Relaxed structures from a DFT study of Mo on Si's site in SiC (P63mc)

They can include metastable forms and reference structures, such as a clean host or a free molecule. Learned potentials proposed many of the starting structures, and made any amorphous part.

A periodic cell (C200MoSi199, charge +2), relaxed in r2SCAN:
400
Lattice="15.3893 0 0 -7.6947 13.3275 0 0 0 20.1545" pbc="T T T"
C -0.001 0.003 1.887
C 3.066 0.004 1.886
C 6.093 0.036 1.869
C 9.295 0.036 1.869
C 12.322 0.004 1.886
C -1.538 2.667 1.888
C 1.537 2.667 1.888
C 4.608 2.674 1.886
C 7.694 2.672 1.889
C 10.78 2.674 1.886
C -3.076 5.33 1.887
C -0.001 5.33 1.888
C 3.075 5.33 1.887
C 6.154 5.333 1.889
C 9.234 5.333 1.889
C -1.542 7.986 1.886
C 1.541 7.986 1.886
C 4.617 7.995 1.889
C 7.694 7.997 1.889
C 10.771 7.995 1.889
C -0.001 10.591 1.869
C -3.084 10.659 1.889
C 3.083 10.659 1.889
C 6.157 10.662 1.889
C 9.231 10.662 1.889
Si -0.001 1.779 2.521
Si 3.068 1.783 2.524
Si 6.144 1.836 2.535
Si 9.244 1.836 2.535
Si 12.32 1.783 2.524
Si -1.538 4.442 2.521
Si 1.537 4.442 2.521
Si 4.614 4.455 2.522
Si 7.694 4.461 2.523
Si 10.775 4.455 2.522
Si -3.087 7.1 2.522
Si -0.001 7.098 2.524
Si 3.086 7.1 2.522
Si 6.158 7.11 2.522
Si 9.23 7.11 2.522
Si -1.585 9.735 2.535
Si 1.584 9.735 2.535
Si -4.633 9.765 2.523
Si 4.632 9.765 2.523
Si 7.694 9.771 2.522
Si -6.168 12.436 2.522
Si -3.135 12.42 2.535
Mo -0.001 12.439 2.513
Si 3.134 12.42 2.535
Si 6.167 12.436 2.522
C -0.001 1.777 4.416
C 3.076 1.778 4.417
C 6.152 1.785 4.419
C 9.236 1.785 4.419
C 12.312 1.778 4.417
C -1.54 4.443 4.416
C 1.538 4.443 4.416
C 4.616 4.446 4.416
C 7.694 4.445 4.416
C 10.772 4.446 4.416
C -3.081 7.107 4.416
C -0.001 7.107 4.417
C 3.08 7.107 4.416
C 6.156 7.109 4.416
C 9.232 7.109 4.416
C -4.619 9.773 4.416
C -1.545 9.768 4.419
C 1.544 9.768 4.419
C 4.618 9.773 4.416
C 7.694 9.773 4.416
C -6.159 12.438 4.416
C -3.087 12.438 4.419
C 3.086 12.438 4.419
C 6.158 12.438 4.416
C -0.001 12.439 4.453
Si -0.001 0.003 5.044
Si 3.06 0.006 5.049
Si 12.328 0.006 5.049
Si -1.535 2.668 5.044
Si 1.534 2.668 5.044
Si 4.602 2.678 5.049
Si 10.786 2.678 5.049
Si -3.076 5.33 5.044
Si -0.001 5.327 5.044
Si 3.075 5.33 5.044
Si 6.154 5.335 5.045
Si 9.234 5.335 5.045
Si -1.543 7.979 5.049
Si 1.542 7.979 5.049
Si 4.619 7.994 5.045
Si 7.694 7.997 5.043
Si 10.769 7.994 5.045
Si 6.159 10.661 5.045
Si 9.229 10.661 5.045
Si 6.1 0.032 5.064
Si 9.288 0.032 5.064
Si 7.694 2.679 5.053
Si -0.001 10.599 5.064
Si -3.09 10.656 5.053
Si 3.089 10.656 5.053
C -0.001 0 6.929
C 3.076 0.001 6.93
C 6.155 0.001 6.931
C 9.234 0.001 6.931
C 12.313 0.001 6.93
C -1.539 2.666 6.929
C 1.538 2.666 6.929
C 4.615 2.667 6.93
C 7.694 2.668 6.931
C 10.773 2.667 6.93
C -3.078 5.331 6.929
C -0.001 5.331 6.929
C 3.077 5.331 6.929
C 6.155 5.332 6.929
C 9.233 5.332 6.929
C -4.618 7.997 6.929
C -1.54 7.995 6.93
C 1.539 7.995 6.93
C 4.617 7.997 6.929
C 7.694 7.997 6.929
C -6.157 10.662 6.929
C -3.08 10.662 6.931
C -0.001 10.662 6.931
C 3.079 10.662 6.931
C 6.156 10.662 6.929
Si 1.535 0.891 7.565
Si 4.606 0.895 7.568
Si 7.694 0.896 7.566
Si 10.782 0.895 7.568
Si 13.853 0.891 7.565
Si -0.001 3.554 7.564
Si 3.074 3.557 7.565
Si 6.153 3.559 7.565
Si 9.235 3.559 7.565
Si 12.314 3.557 7.565
Si -1.54 6.216 7.565
Si 1.538 6.216 7.565
Si 4.616 6.22 7.563
Si 7.694 6.221 7.563
Si 10.772 6.22 7.563
Si -3.081 8.881 7.565
Si -0.001 8.873 7.568
Si 3.08 8.881 7.565
Si 6.156 8.885 7.563
Si 9.232 8.885 7.563
Si -1.546 11.547 7.566
Si 1.544 11.547 7.566
Si -4.622 11.55 7.565
Si 4.621 11.55 7.565
Si 7.694 11.551 7.563
C 1.538 0.889 9.456
C 4.616 0.889 9.455
C 7.694 0.889 9.453
C 10.772 0.889 9.455
C 13.85 0.889 9.456
C -0.001 3.554 9.455
C 3.077 3.555 9.456
C 6.155 3.555 9.455
C 9.233 3.555 9.455
C 12.311 3.555 9.456
C -1.539 6.22 9.456
C 1.538 6.22 9.456
C 4.616 6.22 9.455
C 7.694 6.22 9.455
C 10.772 6.22 9.455
C -3.079 8.885 9.455
C -0.001 8.885 9.455
C 3.077 8.885 9.455
C 6.155 8.885 9.455
C 9.233 8.885 9.455
C -4.618 11.551 9.455
C -1.539 11.551 9.453
C 1.538 11.551 9.453
C 4.617 11.551 9.455
C 7.694 11.551 9.455
Si -0.001 0 10.08
Si 3.075 0 10.08
Si 6.155 0.001 10.08
Si 9.234 0.001 10.08
Si 12.313 0 10.08
Si -1.539 2.666 10.081
Si 1.538 2.666 10.081
Si 4.616 2.668 10.08
Si 7.694 2.668 10.08
Si 10.773 2.668 10.08
Si -3.079 5.332 10.08
Si -0.001 5.331 10.081
Si 3.078 5.332 10.08
Si 6.155 5.333 10.08
Si 9.233 5.333 10.08
Si -1.541 7.995 10.08
Si 1.54 7.995 10.08
Si 4.618 7.996 10.08
Si 7.694 7.997 10.08
Si 10.771 7.996 10.08
Si -3.08 10.661 10.08
Si -0.001 10.662 10.08
Si 3.079 10.661 10.08
Si 6.156 10.662 10.08
Si 9.232 10.662 10.08
C -0.001 0 11.967
C 3.077 0.001 11.967
C 6.155 0 11.966
C 9.233 0 11.966
C 12.311 0.001 11.967
C -1.539 2.666 11.967
C 1.538 2.666 11.967
C 4.616 2.666 11.967
C 7.694 2.666 11.966
C 10.772 2.666 11.967
C -3.078 5.331 11.967
C -0.001 5.331 11.967
C 3.077 5.331 11.967
C 6.155 5.332 11.967
C 9.233 5.332 11.967
C -4.617 7.997 11.967
C -1.539 7.997 11.967
C 1.538 7.997 11.967
C 4.616 7.997 11.967
C 7.694 7.997 11.967
C -6.156 10.662 11.967
C -3.078 10.662 11.966
C -0.001 10.662 11.966
C 3.077 10.662 11.966
C 6.155 10.662 11.967
Si -0.001 1.777 12.597
Si 3.077 1.778 12.596
Si 6.155 1.778 12.595
Si 9.233 1.778 12.595
Si 12.312 1.778 12.596
Si -1.539 4.443 12.597
Si 1.538 4.443 12.597
Si 4.616 4.444 12.596
Si 7.694 4.444 12.596
Si 10.772 4.444 12.596
Si -3.079 7.108 12.596
Si -0.001 7.108 12.596
Si 3.078 7.108 12.596
Si 6.156 7.109 12.597
Si 9.233 7.109 12.597
Si -4.618 9.773 12.596
Si -1.54 9.773 12.595
Si 1.539 9.773 12.595
Si 4.617 9.773 12.596
Si 7.694 9.774 12.597
Si -6.157 12.439 12.596
Si -3.079 12.439 12.595
Si -0.001 12.439 12.594
Si 3.078 12.439 12.595
Si 6.156 12.439 12.596
C -0.001 1.777 14.493
C 3.077 1.778 14.492
C 6.155 1.778 14.491
C 9.233 1.778 14.491
C 12.311 1.778 14.492
C -1.54 4.443 14.493
C 1.538 4.443 14.493
C 4.616 4.443 14.492
C 7.694 4.444 14.492
C 10.772 4.443 14.492
C -3.079 7.108 14.492
C -0.001 7.108 14.492
C 3.078 7.108 14.492
C 6.155 7.109 14.493
C 9.233 7.109 14.493
C -4.618 9.774 14.492
C -1.54 9.774 14.491
C 1.539 9.774 14.491
C 4.617 9.774 14.492
C 7.694 9.774 14.493
C -6.157 12.439 14.492
C -3.079 12.439 14.491
C -0.001 12.439 14.491
C 3.078 12.439 14.491
C 6.155 12.439 14.492
Si -0.001 0.001 15.112
Si 3.076 0.001 15.11
Si 6.154 0.001 15.106
Si 9.234 0.001 15.106
Si 12.313 0.001 15.11
Si -1.539 2.666 15.112
Si 1.538 2.666 15.112
Si 4.615 2.667 15.11
Si 7.694 2.668 15.109
Si 10.773 2.667 15.11
Si -3.078 5.331 15.112
Si -0.001 5.331 15.112
Si 3.077 5.331 15.112
Si 6.155 5.332 15.112
Si 9.233 5.332 15.112
Si -4.618 7.996 15.112
Si -1.54 7.995 15.11
Si 1.539 7.995 15.11
Si 4.617 7.996 15.112
Si 7.694 7.997 15.113
Si -6.157 10.662 15.112
Si -3.08 10.661 15.109
Si -0.001 10.661 15.106
Si 3.079 10.661 15.109
Si 6.156 10.662 15.112
C -0.001 0 17.004
C 3.076 0 17.003
C 6.154 0.001 17.002
C 9.234 0.001 17.002
C 12.312 0 17.003
C -1.539 2.666 17.004
C 1.538 2.666 17.004
C 4.616 2.668 17.003
C 7.694 2.668 17.002
C 10.772 2.668 17.003
C -3.079 5.332 17.004
C -0.001 5.331 17.004
C 3.078 5.332 17.004
C 6.155 5.332 17.005
C 9.233 5.332 17.005
C -4.618 7.997 17.005
C -1.541 7.996 17.003
C 1.54 7.996 17.003
C 4.617 7.997 17.005
C 7.694 7.997 17.005
C -6.157 10.662 17.005
C -3.08 10.661 17.002
C -0.001 10.661 17.002
C 3.079 10.661 17.002
C 6.156 10.662 17.005
Si 1.536 0.89 17.63
Si 4.611 0.892 17.618
Si 7.694 0.894 17.614
Si 10.777 0.892 17.618
Si 13.852 0.89 17.63
Si -0.001 3.554 17.631
Si 3.075 3.556 17.63
Si 6.154 3.557 17.629
Si 9.234 3.557 17.629
Si 12.313 3.556 17.63
Si -1.539 6.217 17.63
Si 1.538 6.217 17.63
Si 4.616 6.22 17.631
Si 7.694 6.221 17.632
Si 10.772 6.22 17.631
Si -3.08 8.883 17.629
Si -0.001 8.879 17.618
Si 3.079 8.883 17.629
Si 6.156 8.885 17.632
Si 9.232 8.885 17.632
Si -1.544 11.548 17.614
Si 1.543 11.548 17.614
Si -4.62 11.55 17.629
Si 4.619 11.55 17.629
Si 7.694 11.551 17.631
C 1.537 0.89 19.529
C 4.609 0.893 19.525
C 7.694 0.893 19.524
C 10.779 0.893 19.525
C 13.851 0.89 19.529
C -0.001 3.554 19.53
C 3.076 3.555 19.529
C 6.155 3.555 19.53
C 9.233 3.555 19.53
C 12.312 3.555 19.529
C -1.539 6.219 19.529
C 1.538 6.219 19.529
C 4.616 6.22 19.53
C 7.694 6.22 19.531
C 10.772 6.22 19.53
C -3.079 8.885 19.53
C -0.001 8.877 19.525
C 3.078 8.885 19.53
C 6.155 8.885 19.531
C 9.233 8.885 19.531
C -1.543 11.549 19.524
C 1.542 11.549 19.524
C -4.618 11.551 19.53
C 4.617 11.551 19.53
C 7.694 11.551 19.53
Si -0.001 0 20.15
Si 3.068 -0.001 20.146
Si 6.146 0.006 20.087
Si 9.242 0.006 20.087
Si 12.32 -0.001 20.146
Si 4.613 2.675 20.146
Si 7.694 2.678 20.145
Si 10.775 2.675 20.146
Si -3.079 5.332 20.15
Si 3.078 5.332 20.15
Si -1.546 7.99 20.146
Si 1.544 7.99 20.146
Si -3.089 10.657 20.145
Si -0.001 10.652 20.087
Si 3.087 10.657 20.145
Si -1.538 2.667 20.151
Si 1.537 2.667 20.151
Si -0.001 5.33 20.151
Si 6.155 5.336 20.151
Si 9.233 5.336 20.151
Si 4.62 7.995 20.151
Si 7.694 7.997 20.152
Si 10.768 7.995 20.151
Si 6.159 10.66 20.151
Si 9.23 10.66 20.151

A periodic cell (C200MoSi199, charge +1, net moment 1 μB), relaxed in r2SCAN:
400
Lattice="15.3893 0 0 -7.6947 13.3275 0 0 0 20.1545" pbc="T T T"
Si -0.001 0 0
Si 3.077 0 -0.001
Si 6.155 0 -0.002
Si 9.233 0 -0.002
Si 12.31 0 -0.001
Si -1.54 2.666 0
Si 1.538 2.666 0
Si 4.616 2.666 -0.001
Si 7.695 2.666 -0.001
Si 10.772 2.666 -0.001
Si -3.078 5.331 -0.001
Si -0.001 5.332 -0.001
Si 3.077 5.332 -0.001
Si 6.156 5.332 -0.001
Si 9.233 5.331 -0.001
Si -4.617 7.996 -0.001
Si -1.539 7.997 -0.002
Si 1.539 7.997 -0.001
Si 4.616 7.997 -0.001
Si 7.694 7.996 -0.001
Si -6.156 10.662 -0.001
Si -3.078 10.663 -0.002
Si 3.077 10.662 -0.001
Si 6.155 10.662 -0.001
C 0 0 1.89
C 3.078 0 1.89
C 6.156 0 1.889
C 9.234 0 1.887
C 12.311 0 1.889
C -1.539 2.666 1.889
C 1.539 2.665 1.89
C 4.616 2.666 1.889
C 7.695 2.666 1.888
C 10.773 2.666 1.889
C -3.078 5.331 1.889
C 0 5.331 1.889
C 3.077 5.332 1.888
C 6.156 5.331 1.888
C 9.234 5.331 1.888
C -4.617 7.996 1.888
C -1.539 7.996 1.888
C 1.539 7.997 1.888
C 4.617 7.997 1.888
C 7.695 7.996 1.888
C -6.156 10.662 1.889
C -3.078 10.662 1.889
C 0.001 10.662 1.887
C 3.078 10.662 1.888
C 6.155 10.662 1.888
Si -0.001 1.778 2.517
Si 3.078 1.777 2.517
Si 6.157 1.778 2.515
Si 9.234 1.777 2.517
Si 12.311 1.777 2.518
Si -1.539 4.443 2.518
Si 1.539 4.444 2.516
Si 4.617 4.445 2.515
Si 7.695 4.443 2.517
Si 10.773 4.443 2.518
Si -3.078 7.108 2.517
Si 0.001 7.108 2.517
Si 3.078 7.109 2.517
Si 6.156 7.108 2.516
Si 9.234 7.108 2.517
Si -4.617 9.772 2.515
Si -1.537 9.772 2.514
Si 1.54 9.773 2.517
Si 4.616 9.773 2.517
Si 7.693 9.772 2.515
Si -6.155 12.439 2.517
Si -3.078 12.439 2.516
Si 0.002 12.438 2.514
Si 3.078 12.439 2.517
Si 6.155 12.439 2.516
C 0 1.777 4.415
C 3.078 1.776 4.418
C 6.157 1.777 4.412
C 9.234 1.776 4.414
C 12.312 1.777 4.415
C -1.538 4.442 4.415
C 1.54 4.444 4.414
C 4.617 4.446 4.41
C 7.695 4.442 4.414
C 10.773 4.442 4.415
C -3.077 7.108 4.414
C 0.002 7.108 4.413
C 3.078 7.108 4.414
C 6.156 7.108 4.413
C 9.234 7.108 4.414
C -4.616 9.772 4.412
C -1.535 9.772 4.41
C 1.541 9.773 4.413
C 4.617 9.773 4.414
C 7.692 9.772 4.41
C -6.155 12.439 4.418
C -3.078 12.439 4.418
C 0.004 12.437 4.41
C 3.079 12.438 4.413
C 6.155 12.438 4.414
Si 3.078 0 5.034
Si 9.236 -0.001 5.033
Si 12.31 0 5.035
Si 15.385 0 5.03
Si -1.541 2.667 5.036
Si 1.537 2.669 5.03
Si 4.62 2.672 5.025
Si 7.697 2.666 5.034
Si 10.773 2.666 5.036
Si -3.078 5.331 5.036
Si 0 5.332 5.035
Si 3.079 5.333 5.034
Si 6.157 5.332 5.033
Si 9.234 5.331 5.035
Si -4.616 7.994 5.034
Si -1.537 7.995 5.033
Si 1.54 7.996 5.035
Si 4.617 7.996 5.035
Si 7.694 7.995 5.033
Si -3.073 10.656 5.025
Si 0.003 10.66 5.033
Si 3.079 10.661 5.035
Si 6.154 10.66 5.034
Si 9.23 10.657 5.025
Si -1.531 13.326 5.025
C -1.539 2.666 6.929
C 1.537 2.672 6.926
C 4.62 2.676 6.915
C 7.696 2.665 6.926
C 10.773 2.665 6.927
C -3.077 5.331 6.927
C 0.001 5.333 6.925
C 3.079 5.332 6.926
C 6.157 5.333 6.925
C 9.234 5.331 6.926
C -4.615 7.995 6.927
C -1.535 7.994 6.924
C 1.541 7.996 6.926
C 4.617 7.996 6.926
C 7.694 7.995 6.925
C -3.068 10.653 6.916
C 0.003 10.66 6.925
C 3.079 10.661 6.926
C 6.155 10.661 6.926
C 9.226 10.654 6.915
C -1.526 13.323 6.916
C 1.543 13.325 6.924
C 4.616 13.326 6.925
C 7.688 13.326 6.926
C 3.08 -0.001 6.961
Si 1.514 0.903 7.528
Si 4.651 0.907 7.516
Si -4.616 11.512 7.516
Si 7.706 0.888 7.552
Si 10.773 0.888 7.555
Si 13.84 0.89 7.556
Si -0.006 3.562 7.556
Si 3.08 3.559 7.551
Si 6.162 3.56 7.551
Si 9.236 3.555 7.556
Si 12.309 3.555 7.557
Si -1.538 6.219 7.555
Si 1.539 6.221 7.556
Si 4.618 6.221 7.555
Si 7.696 6.219 7.555
Si 10.773 6.217 7.556
Si -3.072 8.875 7.552
Si 0.003 8.883 7.555
Si 3.079 8.884 7.556
Si 6.155 8.883 7.555
Si 9.232 8.877 7.551
Si -1.532 11.547 7.551
Si 1.543 11.549 7.555
Si 4.616 11.55 7.556
Si 7.691 11.546 7.551
C 4.733 0.933 9.405
C 1.421 0.958 9.443
C -4.597 11.427 9.407
C 7.72 0.889 9.45
C 10.772 0.89 9.452
C 13.825 0.892 9.454
C -0.016 3.574 9.454
C 3.08 3.556 9.451
C 6.166 3.565 9.45
C 9.235 3.555 9.452
C 12.308 3.556 9.453
C -1.54 6.219 9.452
C 1.54 6.22 9.454
C 4.619 6.221 9.453
C 7.697 6.219 9.451
C 10.772 6.217 9.453
C -3.066 8.863 9.45
C 0.004 8.882 9.453
C 3.08 8.884 9.453
C 6.156 8.883 9.453
C 9.23 8.871 9.45
C -1.529 11.545 9.451
C 1.544 11.549 9.453
C 4.617 11.55 9.454
C 7.695 11.548 9.451
Mo 3.069 0.005 10
Si 1.521 2.722 10.091
Si 4.631 2.703 10.085
Si 7.703 2.668 10.078
Si 10.772 2.666 10.078
Si 13.841 2.671 10.08
Si -3.079 5.331 10.078
Si -0.005 5.345 10.081
Si 3.08 5.341 10.079
Si 6.159 5.34 10.079
Si 9.235 5.33 10.077
Si -1.529 7.987 10.079
Si 1.543 7.997 10.078
Si 4.616 7.997 10.078
Si 7.689 7.989 10.079
Si 10.775 7.988 10.078
Si -3.039 10.621 10.087
Si 9.208 10.631 10.085
Si 0.013 10.654 10.078
Si 3.08 10.659 10.078
Si 6.148 10.655 10.079
Si -1.484 13.315 10.087
Si 1.552 13.324 10.079
Si 4.603 13.325 10.081
Si 7.637 13.315 10.091
C 3.054 0.013 12.016
C 6.158 0 11.968
C 9.234 -0.001 11.968
C 12.306 -0.001 11.969
C 15.377 -0.001 11.972
C 1.534 2.676 11.972
C 4.62 2.67 11.966
C 7.695 2.666 11.965
C 10.771 2.666 11.966
C 13.848 2.667 11.967
C -3.079 5.332 11.966
C -0.002 5.336 11.969
C 3.078 5.333 11.967
C 6.157 5.333 11.967
C 9.233 5.331 11.966
C -4.617 7.996 11.965
C -1.538 7.997 11.968
C 1.539 7.997 11.967
C 4.617 7.997 11.967
C 7.693 7.995 11.967
C -3.076 10.66 11.969
C 0.001 10.661 11.967
C 3.078 10.662 11.967
C 6.154 10.661 11.967
C 9.231 10.657 11.966
Si -0.007 1.781 12.604
Si 3.077 1.81 12.616
Si 6.16 1.78 12.601
Si 9.235 1.777 12.599
Si 12.308 1.777 12.6
Si -1.541 4.445 12.6
Si 7.696 4.444 12.599
Si 10.772 4.443 12.598
Si 1.535 4.456 12.606
Si 4.619 4.452 12.602
Si -3.077 7.107 12.599
Si 0.001 7.111 12.602
Si 3.078 7.111 12.6
Si 6.154 7.109 12.6
Si 9.233 7.106 12.599
Si -4.618 9.768 12.601
Si -1.532 9.769 12.604
Si 1.541 9.772 12.6
Si 4.614 9.772 12.6
Si 7.687 9.767 12.602
Si -6.185 12.423 12.616
Si -3.062 12.43 12.603
Si 0.007 12.436 12.604
Si 3.076 12.437 12.602
Si 6.143 12.436 12.606
C -0.002 1.778 14.495
C 3.075 1.786 14.502
C 6.154 1.779 14.493
C 9.232 1.777 14.493
C 12.31 1.777 14.494
C -1.54 4.444 14.494
C 1.537 4.447 14.497
C 4.616 4.445 14.494
C 7.694 4.443 14.492
C 10.772 4.443 14.493
C -3.079 7.109 14.493
C -0.001 7.11 14.495
C 3.077 7.109 14.494
C 6.155 7.108 14.494
C 9.233 7.108 14.492
C -4.619 9.774 14.493
C -1.54 9.774 14.495
C 1.538 9.774 14.494
C 4.615 9.774 14.494
C 7.693 9.773 14.494
C -6.165 12.437 14.502
C -3.081 12.441 14.492
C -0.001 12.439 14.495
C 3.076 12.439 14.495
C 6.151 12.439 14.497
Si 3.073 0.003 15.118
Si 6.157 0.003 15.119
Si 9.233 0.001 15.119
Si 12.307 0.001 15.12
Si 15.381 0.002 15.124
Si 1.533 2.672 15.123
Si 4.618 2.67 15.123
Si 7.695 2.667 15.118
Si 10.771 2.667 15.118
Si 13.847 2.667 15.119
Si -3.079 5.332 15.118
Si -0.003 5.334 15.12
Si 3.077 5.334 15.12
Si 6.156 5.332 15.119
Si 9.233 5.331 15.117
Si -1.54 7.996 15.119
Si 1.538 7.997 15.119
Si 4.616 7.997 15.119
Si 7.694 7.995 15.119
Si 10.771 7.995 15.118
Si -3.08 10.66 15.119
Si 0 10.662 15.12
Si 3.077 10.662 15.119
Si 6.153 10.661 15.12
Si 9.23 10.658 15.123
C 3.076 0.001 17.004
C 6.154 0.001 17.005
C 9.232 0.001 17.006
C 12.31 0.001 17.007
C 15.387 0.001 17.008
C -1.54 2.666 17.006
C 1.537 2.667 17.008
C 4.616 2.667 17.007
C 7.693 2.666 17.005
C 10.771 2.666 17.005
C -3.079 5.332 17.005
C -0.002 5.332 17.007
C 3.077 5.332 17.007
C 6.155 5.331 17.006
C 9.233 5.331 17.005
C -4.618 7.997 17.005
C -1.54 7.997 17.006
C 1.538 7.997 17.006
C 4.616 7.997 17.006
C 7.694 7.997 17.006
C -6.157 10.662 17.008
C -3.079 10.664 17.005
C -0.001 10.663 17.006
C 3.077 10.662 17.006
C 6.155 10.662 17.007
Si 1.537 0.89 17.638
Si 4.615 0.889 17.637
Si 7.694 0.889 17.636
Si 10.771 0.89 17.637
Si 13.848 0.89 17.639
Si -0.003 3.556 17.638
Si 3.077 3.556 17.638
Si 6.156 3.555 17.637
Si 9.233 3.555 17.636
Si 12.31 3.555 17.637
Si -1.541 6.22 17.637
Si 1.538 6.221 17.637
Si 4.616 6.22 17.637
Si 7.694 6.22 17.636
Si 10.772 6.22 17.636
Si -3.079 8.885 17.636
Si -0.001 8.885 17.637
Si 3.077 8.885 17.637
Si 6.155 8.885 17.637
Si 9.233 8.884 17.638
Si -4.618 11.551 17.637
Si -1.54 11.551 17.636
Si 1.539 11.551 17.637
Si 4.615 11.551 17.637
Si 7.693 11.551 17.638
C 1.538 0.889 19.532
C 4.616 0.889 19.531
C 7.694 0.889 19.531
C 10.772 0.889 19.531
C 13.85 0.889 19.533
C -0.001 3.554 19.533
C 3.077 3.554 19.532
C 6.155 3.554 19.532
C 9.233 3.554 19.531
C 12.311 3.554 19.531
C -1.54 6.22 19.531
C 1.538 6.22 19.531
C 4.616 6.22 19.531
C 7.694 6.22 19.531
C 10.772 6.22 19.531
C -3.078 8.886 19.531
C 0 8.885 19.531
C 3.078 8.885 19.531
C 6.155 8.885 19.531
C 9.233 8.885 19.532
C -4.617 11.551 19.531
C -1.54 11.551 19.53
C 1.539 11.551 19.531
C 4.616 11.551 19.531
C 7.694 11.551 19.532
Si 0 10.662 20.152
